Relaxed structures: F-43m InP(110) on F-43m CuI(110)

1 cell of InP(110) on 1 of CuI(110), with [1-10] along [1-10]; the film is strained by +1.7% and +1.7% in the plane and −1.1% along its normal. The learned potential PET-MAD placed the film on the substrate, for up to three pairs of terminations. DFT then relaxed up to 6 Å on each side of the interface, with the rest of the substrate held and the rest of the film rigid, and the same atoms of each slab alone.

The interface (9 Cu, 9 I, 11 In and 11 P atoms), relaxed in r2SCAN+rVV10:
40
Lattice="4.2321 0 0 0 5.9851 0 0 0 53.76" pbc="T T F"
I 2.1 1.431 6.904
Cu 4.214 0.667 8.095
Cu 2.138 2.717 9.087
I 0.013 4.346 9.219
Cu 0.006 5.941 11.22
I 2.12 1.448 11.342
Cu 2.116 2.993 13.416
I 0 4.489 13.416
Cu 0 0 15.532
I 2.116 1.496 15.532
Cu 2.116 2.993 17.648
I 0 4.489 17.648
I 2.115 1.486 19.752
Cu 4.232 5.976 19.77
Cu 2.113 2.988 21.864
I 4.229 4.479 21.884
I 2.111 1.398 23.919
Cu 4.226 5.767 24.205
P 4.225 4.516 26.011
In 2.109 3.158 26.328
In 4.223 5.948 28.123
P 2.107 1.428 28.183
In 2.106 2.966 30.24
P 4.222 4.438 30.212
P 2.105 1.432 32.284
In 4.22 5.946 32.284
In 2.104 2.954 34.342
P 4.221 4.425 34.342
P 2.105 1.432 36.4
In 4.22 5.946 36.4
In 2.104 2.954 38.458
P 4.221 4.425 38.459
P 2.105 1.432 40.517
In 4.22 5.946 40.516
In 2.11 2.975 42.538
P 4.227 4.455 42.598
P 2.117 1.436 44.616
In 0.001 5.967 44.702
In 2.112 3.371 46.234
P 4.231 4.587 46.878

The strained slab of F-43m InP(110) alone (11 In and 11 P atoms), relaxed in r2SCAN+rVV10:
22
Lattice="4.2321 0 0 0 5.9851 0 0 0 34.56" pbc="T T F"
P 4.219 4.597 6.786
In 2.103 3.381 7.44
In 4.219 5.958 8.962
P 2.103 1.438 9.059
In 2.1 2.977 11.132
P 4.216 4.457 11.082
P 2.098 1.436 13.163
In 4.213 5.95 13.163
In 2.097 2.957 15.221
P 4.214 4.428 15.221
P 2.098 1.436 17.279
In 4.213 5.95 17.279
In 2.097 2.957 19.337
P 4.214 4.428 19.337
P 2.098 1.436 21.395
In 4.213 5.95 21.395
In 2.102 2.978 23.417
P 4.22 4.459 23.477
P 2.11 1.44 25.495
In 4.226 5.971 25.581
In 2.105 3.375 27.112
P 4.223 4.591 27.757
